Relaxed crystal structures

VMo3B4 (Amm2), relaxed in r2SCAN:
{"group": "Amm2", "cell": {"a": 6.11, "b": 3.124, "c": 8.37}, "sites": [["V", "2a", 0, 0, 0], ["Mo", "2b", 0.5, 0, 0.0003], ["Mo", "4c", 0.2458, 0, 0.2907], ["B", "2a", 0, 0, 0.7], ["B", "2b", 0.5, 0, 0.7053], ["B", "4c", 0.2442, 0, 0.5813]]}
